Relaxed structures from a DFT study of these cases:
- an O vacancy with added N near the interface of amorphous HfO2 on amorphous InGaZn4O7
- an O vacancy near the interface of amorphous HfO2 on amorphous InGaZn4O7

They can include metastable forms and reference structures, such as a clean host or a free molecule. Learned potentials proposed many of the starting structures, and made any amorphous part.

A periodic cell (Ga11Hf40In11NO156Zn44, charge +2, net moment 1 μB), relaxed in HSE06:
263
Lattice="11 0 0 0 11 0 0 0 26.5684" pbc="T T T"
O 4.439 8.581 0.053
O 2.941 6.444 0.606
O 10.954 7.128 0.596
In 1.492 2.606 0.744
O 6.771 8.986 0.925
O 9.713 9.524 0.942
Zn 0.113 10.86 1.029
Zn 7.314 7.116 1.12
O 1.877 10.006 1.196
O 6.147 5.551 1.318
Zn 2.85 8.381 1.29
Zn 5.869 1.804 1.411
O 1.282 4.514 1.413
O 5.159 10.985 1.49
In 7.965 10.533 1.58
Zn 4.381 5.999 1.931
Zn 3.294 0.096 2.037
O 10.84 1.637 1.972
Zn 10.138 7.928 2.214
O 7.778 1.456 2.28
O 2.597 1.897 2.381
Zn 5.513 9.203 2.474
O 5.363 3.236 2.598
Ga 9.272 2.379 2.734
O 8.852 4.137 2.688
Zn 6.879 4.37 2.707
O 8.394 7.247 2.808
O 4.204 7.845 2.761
Zn 1.439 5.184 3.177
Zn 0.955 1.86 3.643
O 3.415 5.467 3.611
O 7.012 9.973 3.591
In 3.688 3.215 3.708
O 0.07 6.474 3.697
O 3.925 10.578 3.925
O 10.241 9.15 3.953
In 8.992 5.694 4.133
Zn 5.71 0.235 4.382
O 1.688 3.528 4.404
Ga 3.664 7.155 4.443
Zn 8.153 8.641 4.399
O 9.915 1.876 4.471
O 7.031 4.88 4.634
O 2.162 8.331 4.587
Zn 10.088 10.944 4.682
Ga 0.376 7.916 4.801
O 1.246 0.321 5.038
O 4.949 2.08 5.043
Ga 2.696 10.044 5.115
Zn 6.297 3.371 5.495
O 8.201 7.19 5.694
O 4.993 7.413 5.668
Zn 0.932 4.628 5.894
O 9.941 4.928 5.877
Zn 9.48 3.026 6.067
Zn 6.452 6.154 6.068
O 8.872 10.48 6.117
O 2.177 5.981 6.444
O 5.955 10.863 6.39
Ga 1.153 1.334 6.6
O 0.005 7.912 6.593
Zn 4.625 1.324 6.783
O 7.689 2.433 6.759
Zn 5.305 8.993 6.754
O 3.281 9.57 6.826
Ga 7.624 0.527 6.933
O 0.366 2.932 6.921
O 5.321 4.524 6.924
In 9.379 6.529 7.327
Zn 10.095 9.546 7.306
O 2.807 1.166 7.394
Zn 3.636 5.253 7.439
Zn 1.829 7.521 7.631
O 0.219 0.169 7.706
O 7.574 5.53 8.087
O 6.289 8.326 8.39
Ga 2.583 10.44 8.373
In 6.536 3.673 8.458
O 5.176 2.038 8.559
O 7.658 0.261 8.744
Zn 0.589 3.865 8.692
O 10.643 5.568 8.732
O 9.328 8.389 8.729
O 3.488 6.859 8.852
O 1.509 9.001 8.901
O 2.557 4.082 8.963
Zn 3.287 2.309 9.232
Ga 0.204 0.9 9.402
Zn 4.57 8.348 9.448
O 4.144 10.245 9.538
Zn 5.726 0.507 9.581
In 6.664 6.477 9.695
O 2.011 0.77 9.798
O 10.624 2.555 9.788
In 7.661 9.34 9.796
O 5.319 4.88 10.149
In 10.859 8.898 10.209
Zn 8.235 1.35 10.409
O 7.312 3.101 10.443
In 3.277 5.5 10.399
O 10.101 10.84 10.36
Ga 10.236 5.888 10.462
O 8.391 6.107 10.91
O 5.969 8.086 10.918
O 0.455 7.122 11.067
O 6.877 10.97 11.074
O 4.056 1.938 11.225
In 3.223 10.904 11.37
Zn 5.558 3.311 11.472
O 8.903 8.847 11.48
Zn 8.408 4.243 11.626
O 10.419 4.523 11.702
Zn 10.746 2.586 11.753
O 1.561 9.813 11.964
O 2.325 4.65 12.083
O 3.706 7.003 12.061
Zn 1.967 7.941 12.109
Zn 9.414 10.592 12.216
O 9.065 1.571 12.27
Zn 2.675 2.762 12.307
Zn 8.317 7.36 12.554
Ga 5.128 8.106 12.65
O 4.582 10.016 12.754
O 1.054 1.796 12.907
Zn 6.402 10.847 12.919
Zn 0.464 5.468 13.111
O 5.149 4.11 13.271
Zn 3.6 5.428 13.374
O 6.547 7.096 13.43
O 8.199 4.1 13.561
O 6.506 1.688 13.704
Zn 0.982 10.872 13.688
Ga 8.281 2.274 13.831
O 1.381 7.149 13.768
O 9.593 6.579 13.871
O 10.172 9.982 13.885
Zn 6.577 5.165 14.002
O 3.164 2.458 14.227
Zn 10.658 8.121 14.319
O 7.114 9.652 14.288
O 0.031 4.205 14.638
O 4.512 8.186 14.633
Zn 4.249 10.216 14.837
Hf 5.012 2.433 14.861
O 2.28 9.905 14.903
Hf 1.299 2.653 15.009
O 9.248 1.512 15.159
N 3.19 5.366 15.294
Hf 2.531 7.898 15.339
Hf 9.365 5.185 15.396
Hf 8.713 10.406 15.38
Hf 6.566 7.855 15.519
O 0.827 0.894 15.586
O 7.356 5.929 15.659
O 4.827 0.708 15.944
O 2.271 5.952 16.085
O 0.6 8.219 16.077
O 8.496 8.376 16.056
O 5.246 3.78 16.222
O 8.205 3.759 16.247
O 7.495 0.545 16.539
O 2.064 3.246 16.741
O 10.121 10.125 16.738
O 5.877 9.136 16.931
Hf 1.24 10.34 16.884
O 5.321 6.547 16.954
O 9.921 6.089 17.09
O 2.926 8.756 17.152
Hf 8.777 2.079 17.277
Hf 3.504 4.69 17.355
Hf 10.07 8.103 17.448
Hf 6.723 4.755 17.493
Hf 5.888 0.117 17.715
O 10.336 3.547 17.882
O 1.976 0.731 18.024
Hf 4.52 7.935 18.177
O 10.225 1.106 18.346
O 7.371 2.953 18.427
Hf 0.979 2.361 18.507
O 5.05 4.341 18.646
O 3.166 6.314 18.627
O 0.374 9.37 18.623
O 7.825 5.91 18.783
O 8.78 8.685 18.932
O 7.591 0.389 18.997
O 4.8 9.872 18.951
O 2.523 3.805 19.102
O 5.08 1.48 19.158
Hf 9.756 5.111 19.19
O 0.358 6.815 19.398
Hf 9.429 10.646 19.596
O 5.692 7.447 19.833
Hf 4.268 3.182 20.156
Hf 1.911 5.622 20.204
Hf 7.749 7.612 20.291
O 0.807 1.827 20.442
Hf 7.363 2.046 20.438
O 8.856 3.664 20.405
O 0.266 4.369 20.357
Hf 1.092 8.721 20.386
O 2.472 10.241 20.607
Hf 4.417 10.947 20.565
O 9.137 1.18 20.885
O 9.119 6.361 20.988
O 2.683 7.513 20.98
O 10.94 10.289 21.043
O 5.98 3.453 21.114
O 3.445 1.614 21.266
O 8.428 9.522 21.296
O 6.252 0.497 21.369
O 3.472 4.773 21.355
Hf 10.319 2.8 21.505
Hf 4.761 7.383 21.698
Hf 1.658 0.653 21.897
O 4.819 9.435 21.873
O 0.041 7.975 22.094
O 6.809 7.948 22.154
O 1.287 5.781 22.377
O 5.772 5.886 22.622
Hf 6.716 10.001 22.63
O 7.706 2.465 22.688
O 1.454 2.986 22.729
Hf 10.06 6.109 22.77
O 10.844 1.028 22.945
Hf 10.015 9.85 22.87
Hf 6.472 4.051 23.043
O 10.221 4.05 23.106
O 1.582 9.702 23.091
Hf 2.708 4.38 23.219
O 3.734 7.452 23.437
Hf 1.699 7.63 23.388
O 4.549 3.433 23.596
O 8.205 5.445 23.581
O 8.343 10.779 23.605
O 9.029 8.028 23.697
O 2.391 0.924 23.846
Hf 7.11 7.092 24.133
O 5.742 0.62 24.226
Hf 0.465 2.35 24.485
O 6.211 8.94 24.472
Hf 7.737 1.452 24.595
O 0.052 6.747 24.582
O 2.46 5.72 24.748
Hf 4.088 1.817 24.837
Zn 9.117 4.066 24.888
O 10.741 9.745 24.85
O 7.135 3.489 25.012
O 9.528 2.079 25.087
Hf 1.857 10.361 25.098
O 5.646 6.071 25.244
O 2.369 3.044 25.317
O 2.137 8.342 25.28
Hf 3.948 7.099 25.453
O 10.995 4.101 25.681
Hf 9.895 8.124 25.702
O 3.706 10.998 25.774
O 8.189 7.114 25.938
Hf 5.603 10.167 26.037
O 0.869 0.962 26.061
O 7.284 0.392 26.306
Zn 5.893 4.36 26.294
Hf 1.079 5.689 26.324
O 4.972 2.625 26.416

A periodic cell (Ga11Hf40In11NO156Zn44, charge +1), relaxed in HSE06:
263
Lattice="11 0 0 0 11 0 0 0 26.5684" pbc="T T T"
O 4.43 8.595 0.038
O 2.944 6.451 0.606
O 10.95 7.128 0.584
In 1.488 2.583 0.783
O 6.769 8.994 0.913
O 9.713 9.523 0.929
Zn 0.123 10.845 1.041
Zn 7.319 7.126 1.113
O 6.156 5.558 1.323
Zn 2.855 8.387 1.288
O 1.878 10.006 1.269
Zn 5.876 1.813 1.417
O 1.268 4.512 1.425
O 5.161 10.994 1.487
In 7.968 10.538 1.568
Zn 4.384 6.004 1.927
O 10.847 1.63 1.991
Zn 3.304 0.097 2.066
Zn 10.144 7.924 2.208
O 7.788 1.457 2.281
O 2.604 1.895 2.417
Zn 5.522 9.21 2.469
O 5.367 3.241 2.608
O 8.855 4.135 2.703
Zn 6.881 4.378 2.719
Ga 9.278 2.378 2.75
O 8.398 7.25 2.805
O 4.219 7.848 2.76
Zn 1.443 5.186 3.185
O 3.422 5.474 3.613
O 7.025 9.975 3.584
Zn 0.961 1.861 3.671
In 3.697 3.223 3.729
O 0.075 6.479 3.695
O 10.254 9.152 3.946
O 3.946 10.57 3.936
In 8.992 5.702 4.142
Zn 5.728 0.231 4.393
O 1.694 3.537 4.415
Ga 3.687 7.16 4.444
Zn 8.165 8.65 4.409
O 9.925 1.872 4.485
O 7.032 4.88 4.646
O 2.177 8.328 4.599
Zn 10.1 10.938 4.698
Ga 0.386 7.919 4.802
O 1.257 0.316 5.053
O 4.958 2.076 5.051
Ga 2.711 10.043 5.123
Zn 6.307 3.367 5.511
O 8.209 7.191 5.694
O 5.012 7.413 5.671
Zn 0.935 4.632 5.912
O 9.944 4.929 5.879
Zn 9.49 3.029 6.085
Zn 6.461 6.146 6.099
O 8.875 10.455 6.118
O 5.973 10.859 6.391
O 2.183 5.969 6.476
Ga 1.156 1.334 6.616
O 0.006 7.905 6.589
Zn 4.635 1.311 6.791
O 7.702 2.424 6.762
Zn 5.32 8.988 6.774
O 3.317 9.585 6.825
Ga 7.64 0.517 6.943
O 0.378 2.939 6.93
O 5.314 4.51 6.933
In 9.382 6.535 7.339
Zn 10.113 9.541 7.33
O 2.812 1.165 7.401
Zn 3.635 5.239 7.491
O 0.182 0.196 7.704
Zn 1.819 7.495 7.66
O 7.561 5.539 8.076
O 6.298 8.322 8.405
Ga 2.607 10.432 8.377
In 6.533 3.671 8.472
O 5.186 2.022 8.562
Zn 0.608 3.862 8.713
O 10.636 5.549 8.73
O 9.347 8.38 8.742
O 7.666 0.248 8.751
O 3.486 6.85 8.883
O 1.491 9.017 8.86
O 2.573 4.079 8.997
Zn 3.298 2.3 9.246
Ga 0.207 0.892 9.414
Zn 4.583 8.33 9.479
O 4.153 10.229 9.539
Zn 5.734 0.496 9.599
In 6.675 6.469 9.719
O 2.016 0.75 9.797
O 10.646 2.552 9.804
In 7.678 9.327 9.812
O 5.332 4.862 10.138
In 10.894 8.902 10.246
Zn 8.248 1.331 10.425
O 7.33 3.086 10.437
O 10.094 10.837 10.366
In 3.294 5.502 10.457
Ga 10.255 5.882 10.468
O 8.407 6.095 10.913
O 5.968 8.065 10.941
O 0.501 7.099 11.026
O 6.886 10.953 11.085
O 4.071 1.91 11.209
In 3.222 10.875 11.375
Zn 5.575 3.287 11.465
O 8.927 8.829 11.487
Zn 8.425 4.229 11.631
O 10.432 4.515 11.707
Zn 10.755 2.576 11.775
O 1.54 9.769 11.909
O 2.324 4.614 12.111
O 3.707 6.958 12.087
Zn 1.989 7.912 12.146
Zn 9.411 10.578 12.237
O 9.075 1.558 12.283
Zn 2.679 2.727 12.283
Zn 8.326 7.355 12.573
Ga 5.106 8.071 12.699
O 4.567 9.998 12.747
O 1.076 1.73 12.881
Zn 6.383 10.818 12.935
Zn 0.459 5.451 13.149
O 5.163 4.066 13.242
O 6.565 7.077 13.43
Zn 3.553 5.301 13.491
O 8.192 4.075 13.554
O 6.513 1.664 13.71
Zn 1.016 10.783 13.687
Ga 8.287 2.255 13.849
O 1.333 7.147 13.761
O 9.594 6.559 13.884
O 10.177 9.958 13.894
Zn 6.566 5.149 13.977
O 3.157 2.483 14.206
O 7.166 9.64 14.266
Zn 10.672 8.103 14.352
O 10.966 4.107 14.592
O 4.553 8.179 14.643
Hf 5.006 2.423 14.84
O 2.256 9.789 14.893
Zn 4.191 10.139 14.902
Hf 1.273 2.598 14.97
O 9.268 1.502 15.176
Hf 9.357 5.155 15.391
N 3.294 5.698 15.364
Hf 2.518 7.666 15.437
Hf 8.729 10.393 15.389
Hf 6.574 7.844 15.524
O 0.858 0.832 15.557
O 7.367 5.901 15.619
O 4.795 0.709 15.934
O 1.952 5.759 16.002
O 0.585 8.168 16.13
O 8.492 8.369 16.086
O 5.217 3.828 16.151
O 8.185 3.738 16.251
O 7.482 0.554 16.519
O 2.084 3.153 16.701
O 10.135 10.1 16.742
Hf 1.264 10.265 16.841
O 5.85 9.198 16.893
O 5.536 6.646 17.038
O 9.88 6.06 17.099
Hf 3.422 4.702 17.215
O 2.941 8.755 17.156
Hf 8.746 2.072 17.3
Hf 6.7 4.796 17.471
Hf 10.07 8.074 17.477
Hf 5.872 0.131 17.679
O 10.338 3.535 17.903
O 1.968 0.673 18.013
Hf 4.545 7.965 18.168
O 10.222 1.103 18.339
O 7.356 2.99 18.442
Hf 0.995 2.316 18.464
O 3.154 6.318 18.495
O 4.997 4.356 18.563
O 0.361 9.376 18.64
O 7.818 5.919 18.806
O 8.756 8.713 18.94
O 7.607 0.445 18.971
O 4.835 9.883 18.968
O 5.061 1.498 19.133
O 2.457 3.824 19.076
Hf 9.743 5.105 19.172
O 0.331 6.834 19.338
Hf 9.43 10.662 19.587
O 5.68 7.447 19.841
Hf 4.255 3.221 20.075
Hf 1.906 5.658 20.109
Hf 7.735 7.612 20.273
O 0.813 1.873 20.434
Hf 7.359 2.075 20.43
O 8.838 3.682 20.421
O 0.236 4.442 20.403
Hf 1.107 8.763 20.378
O 2.474 10.277 20.603
Hf 4.419 10.985 20.554
O 9.135 1.202 20.884
O 2.719 7.539 20.852
O 9.117 6.39 20.982
O 10.947 10.329 21.045
O 5.948 3.474 21.093
O 3.438 1.655 21.239
O 3.477 4.834 21.28
O 8.428 9.55 21.307
O 6.252 0.513 21.356
Hf 10.319 2.828 21.492
Hf 4.742 7.416 21.682
Hf 1.666 0.693 21.884
O 4.804 9.462 21.878
O 0.039 8.016 22.087
O 6.8 7.968 22.142
O 1.304 5.851 22.35
O 5.747 5.912 22.626
Hf 6.709 10.018 22.621
O 7.675 2.48 22.684
Hf 10.062 6.12 22.737
O 1.493 3.049 22.767
Hf 9.99 9.881 22.847
O 10.857 1.073 22.938
Hf 6.449 4.07 23.021
O 10.229 4.072 23.1
Hf 2.731 4.473 23.139
O 1.627 9.729 23.081
O 3.681 7.431 23.413
Hf 1.656 7.672 23.414
O 8.195 5.461 23.548
O 4.53 3.471 23.605
O 8.329 10.802 23.608
O 9.018 8.042 23.686
O 2.382 0.968 23.846
Hf 7.105 7.106 24.114
O 5.725 0.642 24.236
Hf 0.477 2.381 24.497
O 6.197 8.954 24.462
Hf 7.722 1.478 24.592
O 0.044 6.755 24.573
O 2.455 5.702 24.76
O 10.747 9.733 24.812
Hf 4.07 1.86 24.855
Zn 9.109 4.085 24.86
O 7.132 3.52 24.996
O 9.522 2.097 25.066
Hf 1.853 10.392 25.077
O 5.639 6.097 25.246
O 2.129 8.367 25.294
O 2.356 3.006 25.434
Hf 3.932 7.107 25.441
O 10.974 4.117 25.677
Hf 9.89 8.129 25.687
O 3.69 0.023 25.778
O 8.185 7.118 25.925
Hf 5.592 10.188 26.026
O 0.836 0.94 26.06
O 7.279 0.406 26.304
Zn 5.903 4.386 26.288
Hf 1.075 5.674 26.331
O 5.001 2.644 26.421

A periodic cell (Ga11Hf40In11NO156Zn44, net moment 1 μB), relaxed in HSE06:
263
Lattice="11 0 0 0 11 0 0 0 26.5684" pbc="T T T"
O 4.39 8.594 0.128
O 10.943 7.101 0.549
O 2.939 6.467 0.658
In 1.474 2.503 0.838
O 6.77 8.946 0.914
O 9.713 9.483 0.885
Zn 0.153 10.777 1.048
Zn 7.341 7.081 1.103
O 6.162 5.529 1.316
Zn 5.906 1.768 1.419
Zn 2.859 8.357 1.439
O 1.282 4.46 1.46
O 1.864 9.956 1.466
O 5.161 10.956 1.508
In 7.98 10.486 1.571
O 10.869 1.572 2.016
Zn 4.42 6.024 1.972
Zn 3.319 0.057 2.151
Zn 10.166 7.908 2.18
O 7.826 1.411 2.28
O 2.629 1.861 2.46
Zn 5.529 9.132 2.496
O 5.411 3.202 2.59
O 8.894 4.105 2.684
Zn 6.915 4.354 2.699
Ga 9.304 2.346 2.757
O 8.429 7.224 2.781
O 4.222 7.799 2.88
Zn 1.481 5.163 3.2
O 3.46 5.404 3.604
O 7.039 9.94 3.571
Zn 0.99 1.837 3.708
In 3.742 3.198 3.724
O 0.117 6.491 3.663
O 10.255 9.158 3.922
O 3.97 10.583 4.012
In 9.045 5.686 4.119
Zn 5.769 0.199 4.409
O 1.732 3.516 4.425
Zn 8.206 8.652 4.411
O 9.959 1.872 4.496
O 7.092 4.872 4.62
Ga 3.606 7.03 4.608
O 2.181 8.349 4.584
Zn 10.132 10.936 4.715
Ga 0.399 7.939 4.776
O 5.018 2.069 5.04
O 1.269 0.3 5.091
Ga 2.727 10.026 5.169
Zn 6.365 3.361 5.491
O 8.281 7.183 5.664
O 5.037 7.38 5.709
Zn 1.048 4.675 5.894
O 10.044 4.95 5.857
Zn 9.566 3.051 6.092
Zn 6.521 6.147 6.071
O 8.887 10.426 6.105
O 2.377 6.086 6.222
O 5.991 10.837 6.399
Ga 1.191 1.342 6.644
O 0.084 7.935 6.582
O 7.766 2.42 6.738
Zn 4.676 1.318 6.776
Zn 5.309 8.956 6.821
Ga 7.667 0.507 6.938
O 0.469 2.987 6.92
O 5.362 4.509 6.889
O 3.268 9.498 6.89
In 9.461 6.562 7.312
Zn 10.167 9.572 7.342
O 2.857 1.125 7.398
Zn 3.719 5.336 7.453
Zn 2.005 7.683 7.543
O 0.116 0.292 7.709
O 7.632 5.539 7.987
In 6.584 3.681 8.425
O 6.273 8.34 8.419
O 5.24 2.043 8.513
Ga 2.671 10.465 8.486
O 7.684 0.265 8.745
Zn 0.64 3.901 8.707
O 10.676 5.583 8.727
O 9.356 8.405 8.726
O 3.495 6.895 8.766
O 2.6 4.169 8.908
O 1.467 9.101 8.87
Zn 3.321 2.381 9.205
Ga 0.258 0.939 9.435
Zn 5.748 0.536 9.603
In 6.747 6.498 9.601
O 4.193 10.258 9.624
Zn 4.567 8.32 9.659
O 2.057 0.807 9.82
O 10.693 2.607 9.811
In 7.68 9.363 9.818
O 5.362 4.945 10.048
In 10.876 8.953 10.236
Zn 8.275 1.377 10.416
O 7.378 3.148 10.4
In 3.309 5.56 10.412
O 10.109 10.908 10.368
Ga 10.284 5.942 10.458
O 8.443 6.122 10.87
O 6.224 8.042 10.923
O 4.059 2.148 11.046
O 0.505 7.169 11.046
O 6.926 0.032 11.093
Zn 5.575 3.381 11.353
In 3.34 0.041 11.54
O 8.966 8.894 11.482
Zn 8.454 4.285 11.629
O 3.726 7.324 11.592
O 10.48 4.589 11.714
Zn 10.775 2.65 11.766
O 1.587 9.938 11.976
O 2.442 4.732 12.149
Zn 2.016 8.068 12.086
Zn 9.453 10.649 12.23
O 9.098 1.632 12.289
Zn 2.768 2.728 12.424
Zn 8.258 7.414 12.508
Ga 5.166 8.029 12.565
O 4.75 9.825 12.587
Zn 6.41 10.826 12.94
O 1.034 1.921 12.998
Zn 0.64 5.489 13.047
O 5.193 3.992 13.192
O 6.494 7.026 13.414
O 3.749 0.998 13.457
O 8.214 4.127 13.556
O 1.414 7.203 13.713
Zn 1.04 10.942 13.705
O 6.575 1.623 13.821
Zn 3.568 5.019 13.773
Ga 8.29 2.298 13.858
O 9.505 6.709 13.877
O 10.203 10.02 13.884
Zn 6.521 5.101 13.979
Zn 10.722 8.151 14.282
O 7.174 9.587 14.277
O 2.968 3.188 14.44
O 10.974 4.357 14.64
Zn 4.093 10.319 14.589
Hf 4.838 2.239 14.71
O 4.503 8.242 14.652
O 2.193 9.849 14.925
Hf 1.135 2.75 15.022
O 9.304 1.552 15.188
Hf 9.29 5.303 15.341
Hf 2.547 7.83 15.366
Hf 8.739 10.345 15.378
N 3.184 5.817 15.473
Hf 6.512 7.867 15.5
O 0.931 0.93 15.645
O 7.267 5.921 15.623
O 4.786 0.684 16.026
O 5.118 3.749 16.086
O 0.619 7.966 16.103
O 8.463 8.369 16.115
O 8.216 3.793 16.234
O 7.546 0.468 16.565
O 10.241 10.021 16.627
O 1.83 3.37 16.838
Hf 1.295 10.327 16.885
O 5.314 6.528 16.985
O 5.858 9.083 16.992
O 9.824 6.049 17.134
Hf 8.75 2.088 17.214
Hf 3.404 4.644 17.242
O 2.881 8.765 17.187
Hf 6.605 4.7 17.372
Hf 10.095 8.055 17.451
Hf 5.851 0.058 17.679
O 1.95 0.728 18.096
O 10.248 3.522 18.059
Hf 4.455 7.909 18.174
O 10.147 1.039 18.308
O 7.249 2.841 18.317
O 3.006 6.238 18.439
Hf 0.899 2.322 18.532
O 4.92 4.251 18.555
O 0.333 9.389 18.632
O 7.675 5.81 18.741
O 8.756 8.649 18.921
O 7.475 0.25 19.026
O 4.72 9.864 18.958
O 5.089 1.472 19.219
O 2.332 3.797 19.237
Hf 9.546 5.102 19.199
O 0.312 6.853 19.36
Hf 9.348 10.595 19.571
O 5.616 7.42 19.832
Hf 4.186 3.206 20.13
Hf 1.832 5.663 20.149
Hf 7.196 1.962 20.31
Hf 7.651 7.675 20.295
O 8.642 3.615 20.369
Hf 1.047 8.748 20.375
O 0.62 1.988 20.524
O 2.383 10.291 20.571
Hf 4.344 10.94 20.558
O 10.929 4.66 20.737
O 2.704 7.554 20.735
O 8.969 1.105 20.844
O 8.97 6.385 20.936
O 5.9 3.381 21.127
O 10.861 10.317 21.051
O 3.329 1.636 21.192
O 3.569 4.968 21.23
O 8.344 9.494 21.285
O 6.147 0.496 21.431
Hf 9.993 2.72 21.577
Hf 4.689 7.352 21.681
Hf 1.569 0.696 21.843
O 4.705 9.418 21.894
O 10.949 7.956 22.065
O 6.704 7.966 22.159
O 1.387 5.89 22.343
Hf 10.204 5.88 22.483
O 5.762 5.862 22.647
O 7.863 2.517 22.673
Hf 6.588 10.019 22.714
O 10.831 1.135 22.943
Hf 9.885 9.835 22.853
O 1.729 3.216 22.96
Hf 6.545 4.044 22.982
O 1.596 9.708 23.01
O 10.296 3.923 23.199
Hf 2.944 4.64 23.171
O 8.277 5.466 23.449
O 3.577 7.241 23.377
Hf 1.552 7.687 23.439
O 4.622 3.459 23.636
O 8.28 10.857 23.557
O 2.357 0.962 23.784
O 8.841 8.237 23.779
Hf 7.105 7.058 24.097
O 5.729 0.573 24.23
Hf 0.534 2.444 24.489
O 10.969 6.713 24.476
O 6.062 8.872 24.499
Hf 7.757 1.478 24.65
O 10.764 9.666 24.754
Hf 4.06 1.853 24.852
Zn 9.136 4.11 24.897
O 2.461 5.649 24.876
O 7.177 3.548 24.971
Hf 1.831 10.409 25.004
O 9.539 2.077 25.109
O 5.595 6.098 25.255
O 2.148 8.39 25.26
Hf 3.901 7.136 25.478
O 2.397 2.886 25.58
Hf 9.851 8.08 25.641
O 10.987 4.088 25.732
O 3.664 10.998 25.748
O 8.189 6.987 25.907
O 0.818 0.87 26.049
Hf 5.558 10.158 26.062
O 7.284 0.358 26.308
Zn 5.898 4.378 26.262
O 5.103 2.578 26.373
Hf 1.082 5.628 26.399
